Relaxed surfaces of ErSb (Fm-3m)

Miller indices refer to the conventional cell with roughly a = 6.1 Å. A slab's termination, or an adsorbate's site, needn't be the most stable one. Unless it was free, the lattice is the bulk crystal's, which may come from another functional.

A (100) slab (5 Er and 5 Sb atoms), relaxed in r2SCAN:
10
Lattice="4.3387 0 0 0 4.3387 0 0 0 27.5517" pbc="T T F"
Sb 2.169 2.169 7.532
Er 0 0 7.767
Sb 0 0 10.733
Er 2.169 2.169 10.679
Er 0 0 13.776
Sb 2.169 2.169 13.776
Sb 0 0 16.819
Er 2.169 2.169 16.873
Er 0 0 19.785
Sb 2.169 2.169 20.02
